Relaxed structures from a DFT study of these cases:
- W on Ga's site with added H near the interface of amorphous HfO2 on amorphous InGa3Zn2O8
- W on Ga's site near the interface of amorphous HfO2 on amorphous InGa3Zn2O8

They can include metastable forms and reference structures, such as a clean host or a free molecule. Learned potentials proposed many of the starting structures, and made any amorphous part.

A periodic cell (Ga29Hf40In10O160WZn20, charge +3), relaxed in r2SCAN:
260
Lattice="11 0 0 0 11 0 0 0 25.96" pbc="T T T"
O 6.202 8.447 0.008
Ga 0.84 4.956 0.113
O 0.598 1.4 0.536
Ga 1.81 9.468 0.589
O 4.333 10.991 0.641
O 4.505 5.798 0.774
O 0.458 8.219 0.833
Zn 4.805 1.883 0.915
O 10.213 5.947 0.923
O 3.403 8.504 0.952
In 9.779 2.478 1.13
O 7.721 9.993 1.236
Zn 7.285 0.877 1.614
O 1.782 5.69 1.575
O 7.245 5.945 1.719
Zn 7.12 8.04 1.725
In 9.821 9.929 1.676
Zn 5.693 4.629 1.928
Zn 2.66 3.885 2.02
O 3.197 1.993 2.115
O 6.194 2.703 2.09
Ga 4.54 9.816 2.078
O 1.026 10.402 2.067
Ga 1.434 1.334 2.25
Ga 0.475 6.927 2.253
O 9.136 8 2.389
O 0.782 3.16 2.524
Ga 8.961 5.623 2.504
In 3.456 6.808 2.471
O 9.369 0.858 2.556
O 8.937 3.747 2.567
O 5.277 8.134 2.835
O 5.839 0.144 2.876
O 4.076 4.735 3.179
O 1.708 7.92 3.235
Zn 7.478 2.976 3.511
O 10.624 5.853 3.513
O 3.44 10.291 3.505
Zn 4.147 1.172 3.701
Ga 1.65 9.74 3.805
Ga 0.291 4.196 3.971
O 1.206 0.807 4.167
O 8.276 6.127 4.311
Ga 6.73 10.698 4.381
In 8.989 8.099 4.47
O 10.305 9.72 4.542
In 10.056 0.87 4.595
O 3.658 6.762 4.717
Ga 5.453 7.847 4.682
O 7.053 8.947 4.775
O 10.282 3.024 5.044
Ga 3.556 4.749 4.97
O 3.646 2.438 5.103
O 6.601 3.604 5.051
O 1.711 4.696 5.085
O 8.008 0.816 5.16
Ga 7.252 5.207 5.468
O 1.78 9.295 5.644
O 5.544 0.357 5.679
O 6.027 6.481 5.759
Ga 2.76 7.812 5.939
In 1.993 1.51 6.023
Zn 5.17 2.878 6.222
O 4.526 8.587 6.292
O 9.842 7.81 6.526
Zn 0.059 9.585 6.477
O 0.02 0.651 6.704
Ga 10.448 3.35 6.819
O 4.042 4.536 6.831
Ga 7.187 0.634 6.887
Ga 4.629 10.314 6.883
Zn 1.675 5.131 7.035
O 10.533 5.214 7.102
O 3.072 0.169 7.336
O 1.253 3.109 7.303
O 8.025 5.131 7.253
O 2.081 6.994 7.438
Zn 5.589 7.191 7.427
O 6.409 2.19 7.551
W 9.259 6.514 7.617
O 8.547 10.643 7.786
O 9.315 2.449 7.894
O 7.603 7.552 8.045
O 6.088 10.382 8.046
Ga 10.002 0.685 8.312
O 0.405 9.763 8.552
In 7.69 3.45 8.786
Ga 4.196 4.617 8.793
Ga 7.562 9.323 8.792
Ga 2.204 10.352 8.773
O 4.546 6.647 8.886
Zn 5.407 1.514 9.118
Zn 1.751 2.669 9.066
O 3.794 2.793 9.125
O 9.969 6.702 9.233
Ga 2.655 7.199 9.253
O 3.376 9.04 9.354
O 6.022 4.579 9.455
O 2.495 5.316 9.597
O 1.868 0.762 9.854
Ga 10.801 8.888 10.103
O 8.966 9.179 10.142
O 9.9 0.868 10.16
O 7.072 1.942 10.174
In 6.201 6.525 10.259
O 6.381 8.777 10.269
O 4.657 0.433 10.454
O 1.225 7.72 10.489
O 8.781 4.069 10.573
Ga 4.717 9.639 10.633
O 1.141 3.046 10.82
Ga 9.46 5.761 10.896
Ga 8.268 0.843 11.063
O 8.043 6.807 11.148
Zn 0.595 0.504 11.239
In 3.342 1.882 11.159
Ga 1.876 4.741 11.37
Zn 7.234 3.374 11.702
O 3.542 3.882 11.732
O 10.978 5.216 11.683
Ga 7.886 8.74 11.674
O 5.036 6.59 11.938
O 0.203 9.6 11.857
In 10.288 3.05 12.116
O 7.609 10.572 12.197
Ga 1.143 7.921 12.45
O 4.489 9.231 12.36
O 8.345 1.983 12.559
Ga 4.672 4.963 12.6
O 2.784 0.821 12.834
O 2.102 6.224 12.76
O 10.983 1.225 12.904
O 6.197 4.062 13.044
Zn 5.696 7.962 13.242
O 10.551 7.321 13.299
O 1.242 3.621 13.414
O 7.591 8.15 13.366
Zn 10.394 10.336 13.486
Zn 3.421 10.114 13.608
O 9.645 4.181 13.803
Hf 0.247 5.444 13.873
O 2.09 8.531 14.012
Hf 7.422 0.748 14.139
Hf 1.643 1.846 14.155
O 4.254 5.186 14.421
Zn 8.934 7.396 14.545
Hf 3.172 6.896 14.729
O 8.936 10.615 14.746
O 5.755 1.962 14.775
O 4.915 7.898 14.989
O 0.54 10.733 15.042
Hf 5.675 3.948 15.124
O 6.115 10.543 15.25
O 8.499 2.089 15.357
O 1.649 5.655 15.356
O 3.122 2.421 15.485
O 3.248 10.552 15.473
O 7.284 5.005 15.629
O 10.059 5.917 15.593
O 0.499 2.098 15.813
Hf 9.092 4.061 15.831
Hf 9.974 0.813 16.114
Hf 4.614 0.877 16.152
O 7.967 7.835 16.162
Hf 1.553 9.426 16.186
Hf 6.185 8.821 16.428
O 2.709 7.663 16.602
O 10.984 8.069 16.7
O 10.954 4.087 17.034
O 5.367 3.993 17.101
Hf 0.664 6.164 17.074
Hf 1.868 2.974 17.162
O 10.151 10.36 17.511
O 5.992 1.233 17.603
O 5.495 7.205 17.598
Hf 9.141 8.478 17.745
O 8.45 4.265 17.758
Hf 6.853 5.616 17.833
O 4.914 9.78 17.817
O 3.514 1.829 17.88
O 9.559 1.822 17.884
O 7.493 9.681 17.882
O 2.148 10.092 17.902
O 2.176 4.82 18.01
Hf 3.695 8.096 18.435
O 1.081 1.825 18.612
O 8.248 6.838 18.707
Hf 5.283 2.835 18.817
Hf 10.092 3.638 18.916
O 10.766 5.752 18.915
O 1.674 7.523 18.993
Hf 6.427 10.954 19.179
Hf 10.09 0.421 19.264
Hf 2.693 0.498 19.329
O 6.132 4.742 19.477
O 10.141 8.42 19.543
O 3.852 6.444 19.648
O 6.932 2.103 19.808
Hf 1.801 5.63 19.917
O 4.65 0.953 19.993
O 3.311 9.434 20.078
O 8.358 10.813 20.083
O 0.798 10.786 20.18
O 8.915 4.528 20.322
O 4.167 3.457 20.423
O 0.754 3.92 20.372
O 9.907 2.076 20.469
Hf 9.47 6.512 20.463
Hf 0.967 8.776 20.491
O 6.124 9.736 20.852
O 2.387 1.57 21.166
Hf 4.748 5.342 21.164
Hf 7.594 3.298 21.269
O 0.41 6.803 21.285
O 8.052 7.689 21.335
Hf 0.604 2.299 21.544
O 2.677 5.634 21.746
Hf 8.056 9.643 21.753
Hf 4.392 9.072 21.863
O 10.234 9.488 21.888
Hf 4.233 2.029 21.985
O 6.637 4.941 22.011
O 5.262 7.191 22.021
O 2.294 8.478 22.121
O 6.237 2.192 22.527
O 4.299 10.994 22.539
O 9.128 5.77 22.576
O 8.731 2.8 22.907
O 4.232 3.991 22.887
Hf 7.197 6.719 22.959
Hf 1.647 6.816 23.049
O 0.587 3.458 23.183
O 0.415 0.966 23.281
O 6.994 8.796 23.386
O 8.618 10.762 23.442
Hf 10.613 10.189 23.673
Hf 9.73 4.324 23.796
O 3.196 1.773 24.049
O 0.377 8.287 23.969
O 4.171 8.948 24.038
Hf 7.141 2.28 24.401
O 3.064 6.336 24.436
O 0.28 5.848 24.478
O 5.76 5.992 24.501
Hf 3.956 10.904 24.557
O 6.123 0.382 24.731
Hf 1.302 2.128 24.742
Hf 4.145 4.501 24.748
O 8.35 6.957 24.785
O 8.059 4.079 24.963
O 1.933 10.497 25.05
Hf 7.457 9.916 25.059
Hf 10.181 7.436 25.347
O 5.461 3.074 25.402
Hf 4.571 7.489 25.365
O 9.6 9.515 25.449
O 10.706 3.539 25.547
O 2.372 3.814 25.665
Zn 7.276 5.615 25.783
O 8.263 1.454 25.934

A periodic cell (Ga29Hf40In10O160WZn20, charge +3), relaxed in r2SCAN:
260
Lattice="11 0 0 0 11 0 0 0 25.96" pbc="T T T"
O 6.226 8.441 0
Ga 0.788 4.981 0.127
O 0.562 1.377 0.478
Ga 1.788 9.422 0.587
O 4.301 10.952 0.627
O 4.49 5.802 0.727
O 0.488 8.137 0.845
Zn 4.785 1.849 0.911
O 10.169 5.926 0.923
O 3.392 8.477 0.965
In 9.745 2.483 1.12
O 7.674 10.038 1.249
Zn 7.256 0.913 1.619
O 1.741 5.68 1.6
O 7.192 5.919 1.654
In 9.766 9.938 1.716
Zn 7.087 8.041 1.754
Zn 2.595 3.838 1.903
Zn 5.705 4.574 1.888
O 0.959 10.37 2.03
O 3.138 1.952 2.057
O 6.217 2.644 2.083
Ga 4.502 9.787 2.094
Ga 1.377 1.302 2.206
Ga 0.451 6.908 2.299
O 9.093 8.01 2.36
O 9.354 0.88 2.546
O 0.703 3.133 2.463
Ga 8.886 5.614 2.468
In 3.465 6.774 2.464
O 8.904 3.738 2.587
O 5.758 0.129 2.875
O 5.283 8.133 2.859
O 4.036 4.642 3.024
O 1.683 7.893 3.302
O 10.524 5.86 3.53
O 3.345 10.277 3.469
Zn 4.083 1.131 3.649
Zn 7.474 2.931 3.581
Ga 1.552 9.744 3.8
Ga 0.195 4.17 3.914
O 1.155 0.794 4.12
O 8.072 6.202 4.158
Ga 6.705 10.723 4.353
In 8.981 8.05 4.478
O 10.25 9.712 4.491
In 10.025 0.884 4.595
O 3.689 6.663 4.65
Ga 5.504 7.886 4.74
Ga 3.471 4.559 4.766
O 7.087 8.998 4.762
O 3.595 2.392 5.036
O 6.463 3.719 4.964
O 1.645 4.641 4.983
O 7.952 0.94 5.067
O 10.246 3.036 5.06
Ga 7.168 5.302 5.424
O 1.659 9.267 5.645
O 5.556 0.367 5.692
Ga 2.711 7.815 5.735
In 1.965 1.437 5.992
O 6.073 6.633 5.956
O 4.395 8.667 6.073
Zn 5.119 2.893 6.172
Zn 10.938 9.512 6.476
O 0.004 0.602 6.631
O 3.975 4.534 6.575
O 9.734 7.709 6.56
Ga 7.179 0.675 6.83
Ga 10.479 3.424 6.825
Ga 4.639 10.261 6.863
Zn 1.814 5.049 6.96
O 8.114 5.102 7.042
Zn 4.647 6.279 7.142
O 10.705 5.243 7.199
O 3.09 0.166 7.317
O 1.285 3.039 7.288
O 2.455 6.889 7.37
O 6.385 2.247 7.49
O 8.546 10.655 7.689
O 9.323 2.444 7.82
W 9.296 6.417 7.781
O 6.088 10.418 8.042
Ga 10.009 0.702 8.233
O 7.738 7.468 8.326
O 0.421 9.775 8.508
In 7.69 3.523 8.628
Ga 2.225 10.306 8.729
Ga 7.558 9.338 8.755
Zn 5.479 1.437 9.054
Zn 1.771 2.667 9.055
O 4.614 6.388 9.067
O 3.864 2.821 9.165
O 10.288 7.112 9.236
O 3.481 9.014 9.24
O 8.932 5.062 9.343
Ga 2.708 7.186 9.298
Ga 4.216 4.58 9.688
O 2.38 5.364 9.743
O 1.954 0.702 9.865
O 7.208 1.934 10.007
O 6.205 4.452 9.967
Ga 10.768 8.861 10.012
O 10.041 0.964 10.08
In 6.513 6.606 10.103
O 8.934 9.438 10.141
O 6.413 8.841 10.3
O 4.759 0.446 10.47
O 1.385 7.905 10.531
Ga 4.725 9.64 10.595
Ga 9.67 6.024 10.738
O 1.325 3.003 10.87
Ga 8.408 0.892 10.962
In 3.385 1.883 11.105
Zn 0.626 0.446 11.204
O 8.241 6.963 11.261
O 3.758 4.083 11.541
Ga 1.879 4.75 11.511
Zn 6.943 3.231 11.55
O 10.882 5.085 11.671
Ga 7.905 8.89 11.671
O 0.096 9.6 11.834
O 5.366 6.583 11.878
O 7.611 10.785 12.195
O 8.517 2.236 12.275
In 10.48 2.977 12.254
O 4.37 9.185 12.302
Ga 1.155 8.012 12.44
Ga 4.928 5.03 12.621
O 2.052 6.283 12.768
O 3.11 1.016 12.903
O 0.249 1.164 12.974
O 6.104 3.741 13.14
Zn 5.702 8.013 13.179
O 1.4 3.714 13.348
O 10.563 7.337 13.284
O 7.577 8.369 13.382
Zn 10.367 10.361 13.475
Zn 3.443 10.172 13.588
O 9.783 4.085 13.905
Hf 0.212 5.489 13.897
O 2.092 8.596 14.017
Hf 7.359 0.764 14.133
Hf 1.927 1.963 14.204
O 4.258 5.258 14.332
Zn 8.96 7.552 14.485
Hf 3.138 6.916 14.69
O 8.863 10.669 14.708
O 4.888 7.919 14.924
O 5.716 1.849 14.958
O 0.287 10.483 15.147
Hf 5.351 3.795 15.239
O 6.136 10.466 15.198
O 8.509 2.103 15.301
O 1.616 5.688 15.344
O 2.997 10.891 15.34
O 3.238 2.845 15.504
O 9.988 5.944 15.583
O 7.076 4.893 15.656
O 0.709 1.919 15.815
Hf 8.933 4.105 15.787
Hf 9.974 0.82 16.081
O 8.011 7.87 16.133
Hf 1.528 9.403 16.184
Hf 4.683 0.605 16.297
Hf 6.182 8.728 16.371
O 2.699 7.662 16.579
O 10.963 8.072 16.778
O 10.937 4.037 16.969
Hf 0.592 6.141 17.057
Hf 1.877 2.989 17.197
O 5.269 4.009 17.223
O 4.726 9.787 17.445
O 9.951 10.387 17.531
O 5.478 7.197 17.592
O 6.032 1.193 17.689
O 3.504 1.759 17.849
O 9.592 1.855 17.85
O 8.428 4.278 17.751
Hf 9.075 8.485 17.79
Hf 6.791 5.556 17.862
O 2.088 10.121 17.895
O 2.127 4.845 18.002
O 7.337 9.596 17.977
Hf 3.662 8.077 18.415
O 1.076 1.824 18.66
O 8.192 6.817 18.712
Hf 5.264 2.794 18.874
Hf 10.086 3.647 18.887
O 10.739 5.754 18.896
O 1.678 7.554 19.029
Hf 10.157 0.47 19.236
Hf 6.546 0.021 19.305
Hf 2.697 0.484 19.345
O 6.154 4.682 19.543
O 3.844 6.402 19.613
O 10.1 8.403 19.571
O 6.965 2.095 19.846
Hf 1.787 5.651 19.919
O 4.665 0.957 20.007
O 3.455 9.446 20.006
O 8.445 10.828 20.119
O 0.815 10.761 20.187
O 8.903 4.519 20.297
O 4.135 3.453 20.442
O 0.75 3.94 20.357
O 9.912 2.096 20.456
Hf 9.435 6.495 20.46
Hf 0.891 8.764 20.523
O 6.183 9.803 20.927
O 2.376 1.573 21.166
Hf 4.722 5.346 21.184
Hf 7.578 3.345 21.286
O 0.382 6.787 21.295
O 8.06 7.71 21.344
Hf 0.596 2.328 21.536
O 2.668 5.656 21.744
Hf 8.118 9.655 21.806
Hf 4.41 9.092 21.85
O 10.276 9.481 21.943
Hf 4.204 2.043 22.027
O 6.603 4.958 22.043
O 5.266 7.218 21.982
O 2.297 8.487 22.075
O 4.262 0.006 22.541
O 6.21 2.211 22.527
O 9.093 5.747 22.532
O 8.71 2.817 22.906
O 4.2 4.006 22.906
Hf 7.193 6.74 22.952
Hf 1.641 6.836 23.059
O 0.554 3.489 23.172
O 0.422 0.985 23.273
O 7.037 8.811 23.414
O 8.66 10.775 23.481
Hf 10.662 10.201 23.738
Hf 9.697 4.35 23.805
O 0.386 8.284 23.998
O 4.179 8.948 24.02
O 3.166 1.774 24.066
Hf 7.114 2.287 24.401
O 3.053 6.362 24.429
O 0.26 5.856 24.473
O 5.74 6.016 24.467
Hf 3.911 10.892 24.558
O 6.089 0.395 24.719
Hf 1.266 2.174 24.727
O 8.374 6.899 24.746
Hf 4.128 4.531 24.773
O 8.038 4.065 24.975
O 1.89 10.423 25.023
Hf 7.454 9.965 25.087
O 5.434 3.087 25.421
Hf 10.168 7.439 25.373
Hf 4.58 7.507 25.367
O 10.681 3.549 25.543
O 9.605 9.505 25.49
O 2.342 3.843 25.671
Zn 7.241 5.619 25.741
O 8.252 1.429 25.896

A periodic cell (Ga29Hf40In10O160WZn20, charge +2, net moment 1 μB), relaxed in r2SCAN:
260
Lattice="11 0 0 0 11 0 0 0 25.96" pbc="T T T"
O 6.237 8.453 0.01
Ga 0.786 4.975 0.127
O 0.576 1.393 0.447
Ga 1.78 9.416 0.575
O 4.278 10.933 0.625
O 4.486 5.791 0.71
Zn 4.808 1.819 0.918
O 10.208 5.914 0.916
O 0.445 8.164 0.911
O 3.381 8.461 0.95
In 9.741 2.48 1.103
O 7.711 10.015 1.295
O 1.766 5.678 1.586
Zn 7.307 0.897 1.671
O 7.15 5.878 1.655
Zn 7.05 8.023 1.779
Zn 2.594 3.827 1.901
Zn 5.692 4.548 1.893
In 9.772 9.856 1.855
O 1 10.402 1.984
O 3.152 1.947 2.05
O 6.25 2.623 2.05
Ga 4.463 9.78 2.111
Ga 1.389 1.302 2.181
Ga 0.493 6.88 2.316
O 0.707 3.134 2.436
O 8.988 7.854 2.355
O 9.315 0.921 2.53
Ga 8.873 5.7 2.473
In 3.484 6.756 2.47
O 8.951 3.796 2.56
O 5.742 0.105 2.876
O 5.255 8.117 2.865
O 4.035 4.617 3.017
O 1.719 7.881 3.308
Zn 7.494 3.038 3.522
O 10.536 5.877 3.547
O 3.303 10.262 3.48
Zn 4.062 1.098 3.663
Ga 1.469 9.739 3.782
Ga 0.153 4.151 3.89
O 1.137 0.805 4.099
O 10.286 9.681 4.067
O 8.059 6.15 4.191
Ga 6.695 10.686 4.353
In 9.029 7.982 4.53
In 10.017 0.839 4.574
O 3.666 6.61 4.654
Ga 5.522 7.866 4.745
O 7.106 8.958 4.728
Ga 3.455 4.525 4.762
O 6.417 3.695 4.912
O 3.57 2.363 5.037
O 10.222 3.008 5.041
O 1.624 4.594 4.962
O 7.979 0.82 5.112
Ga 7.144 5.262 5.457
O 1.579 9.239 5.629
O 5.543 0.345 5.681
Ga 2.679 7.809 5.679
In 1.929 1.401 5.983
O 6.041 6.609 5.964
O 4.358 8.674 6.009
Zn 5.115 2.849 6.148
O 9.777 7.816 6.528
O 10.96 0.484 6.583
O 3.949 4.495 6.576
Zn 10.968 9.377 6.662
Ga 7.174 0.625 6.846
Ga 10.45 3.427 6.8
Zn 1.797 5.045 6.926
Ga 4.624 10.239 6.851
O 8.064 5.002 7.028
Zn 4.598 6.257 7.127
O 10.712 5.244 7.165
O 3.078 0.153 7.311
O 1.249 2.993 7.279
O 2.462 6.892 7.35
O 6.377 2.21 7.477
O 8.537 10.646 7.75
O 9.34 2.418 7.814
W 9.298 6.366 7.802
O 6.078 10.372 8.026
Ga 10.022 0.685 8.231
O 7.726 7.45 8.359
In 7.69 3.517 8.597
O 0.447 9.861 8.591
Ga 7.566 9.307 8.77
Ga 2.265 10.335 8.774
Zn 5.487 1.433 9.05
Zn 1.771 2.691 9.052
O 4.613 6.385 9.064
O 3.863 2.83 9.17
O 3.516 9.025 9.223
O 8.954 5.075 9.333
Ga 2.717 7.194 9.292
O 10.31 7.235 9.267
Ga 4.221 4.589 9.684
O 2.374 5.372 9.735
O 1.992 0.733 9.901
O 7.223 1.924 9.994
O 6.209 4.445 9.977
Ga 10.772 8.891 10.049
O 10.056 1.001 10.085
In 6.534 6.599 10.088
O 8.915 9.516 10.197
O 6.412 8.836 10.319
O 4.77 0.451 10.47
O 1.456 7.955 10.554
Ga 4.737 9.642 10.598
Ga 9.709 6.097 10.694
Ga 8.41 0.852 10.947
O 1.31 3.026 10.866
In 3.408 1.904 11.11
Zn 0.629 0.48 11.203
O 8.251 6.97 11.277
Zn 6.957 3.217 11.536
O 3.752 4.098 11.54
Ga 1.872 4.772 11.5
O 10.883 5.124 11.664
Ga 7.889 8.89 11.685
O 0.123 9.627 11.849
O 5.381 6.583 11.873
In 10.466 2.998 12.221
O 7.56 10.801 12.212
O 8.522 2.212 12.271
O 4.367 9.195 12.308
Ga 1.189 8.034 12.443
Ga 4.946 5.027 12.61
O 2.063 6.297 12.776
O 3.13 1.052 12.919
O 0.257 1.194 12.982
O 6.099 3.718 13.132
Zn 5.694 8.01 13.175
O 1.395 3.741 13.338
O 10.586 7.373 13.297
O 7.568 8.377 13.401
Zn 10.384 10.383 13.476
Zn 3.453 10.198 13.589
O 9.776 4.103 13.884
Hf 0.208 5.509 13.882
O 2.11 8.609 14.032
Hf 7.36 0.774 14.121
Hf 1.921 2.002 14.19
O 4.269 5.263 14.321
Zn 8.971 7.573 14.481
Hf 3.14 6.911 14.687
O 8.872 10.687 14.695
O 4.892 7.915 14.929
O 5.712 1.846 14.967
Hf 5.346 3.792 15.235
O 0.288 10.485 15.16
O 6.148 10.466 15.206
O 8.516 2.117 15.297
O 1.613 5.691 15.336
O 3.007 10.896 15.346
O 3.228 2.88 15.505
O 7.072 4.898 15.645
O 9.991 5.955 15.576
O 0.714 1.928 15.81
Hf 8.931 4.119 15.769
Hf 9.976 0.832 16.077
O 8.023 7.88 16.136
Hf 1.542 9.407 16.178
Hf 4.696 0.59 16.305
Hf 6.187 8.723 16.366
O 2.694 7.65 16.586
O 10.967 8.081 16.787
O 10.942 4.045 16.963
Hf 0.596 6.15 17.05
Hf 1.881 2.996 17.194
O 5.28 4 17.222
O 4.72 9.77 17.43
O 9.933 10.397 17.53
O 5.482 7.19 17.589
O 6.036 1.178 17.705
O 8.431 4.285 17.736
O 3.51 1.764 17.848
O 9.595 1.863 17.847
Hf 9.075 8.492 17.798
Hf 6.792 5.554 17.861
O 2.094 10.126 17.893
O 2.13 4.853 18
O 7.328 9.59 17.997
Hf 3.663 8.075 18.415
O 1.079 1.817 18.652
O 8.19 6.819 18.712
Hf 5.27 2.791 18.877
Hf 10.086 3.655 18.878
O 10.741 5.764 18.891
O 1.682 7.565 19.044
Hf 10.165 0.477 19.232
Hf 6.561 0.023 19.331
Hf 2.7 0.487 19.345
O 6.156 4.684 19.541
O 3.847 6.401 19.614
O 10.098 8.41 19.58
O 6.974 2.098 19.848
Hf 1.786 5.657 19.919
O 4.669 0.959 20.011
O 3.476 9.45 20.002
O 8.462 10.83 20.135
O 0.817 10.76 20.189
O 0.75 3.942 20.343
O 8.898 4.522 20.28
O 9.913 2.103 20.448
O 4.142 3.455 20.444
Hf 9.433 6.498 20.458
Hf 0.884 8.766 20.54
O 6.2 9.818 20.965
O 2.374 1.585 21.159
Hf 4.723 5.349 21.191
Hf 7.583 3.351 21.29
O 0.38 6.785 21.298
O 8.065 7.719 21.346
Hf 0.591 2.335 21.535
O 2.669 5.657 21.743
Hf 4.41 9.094 21.85
Hf 8.141 9.663 21.837
Hf 4.202 2.046 22.033
O 6.604 4.959 22.044
O 5.279 7.226 21.981
O 10.293 9.473 21.976
O 2.298 8.487 22.076
O 4.248 0.006 22.535
O 6.211 2.205 22.519
O 9.091 5.74 22.507
O 8.712 2.828 22.903
O 4.202 4.012 22.907
Hf 7.207 6.742 22.957
Hf 1.642 6.834 23.068
O 0.54 3.506 23.158
O 0.423 0.991 23.265
O 7.104 8.799 23.457
O 8.678 10.796 23.499
Hf 9.684 4.369 23.816
Hf 10.682 10.202 23.775
O 0.406 8.28 24.032
O 4.2 8.947 24.013
O 3.166 1.772 24.058
Hf 7.112 2.267 24.4
O 3.066 6.371 24.419
O 0.267 5.855 24.467
O 5.752 6.021 24.464
Hf 3.908 10.888 24.557
O 6.076 0.384 24.718
Hf 1.264 2.193 24.711
O 8.409 6.818 24.742
Hf 4.135 4.534 24.782
O 8.035 4.033 24.989
O 1.88 10.398 24.995
Hf 7.483 9.99 25.131
O 5.43 3.074 25.411
Hf 10.169 7.436 25.398
Hf 4.595 7.511 25.371
O 10.675 3.549 25.528
O 9.604 9.485 25.502
O 2.342 3.85 25.654
Zn 7.232 5.588 25.751
O 8.245 1.382 25.877
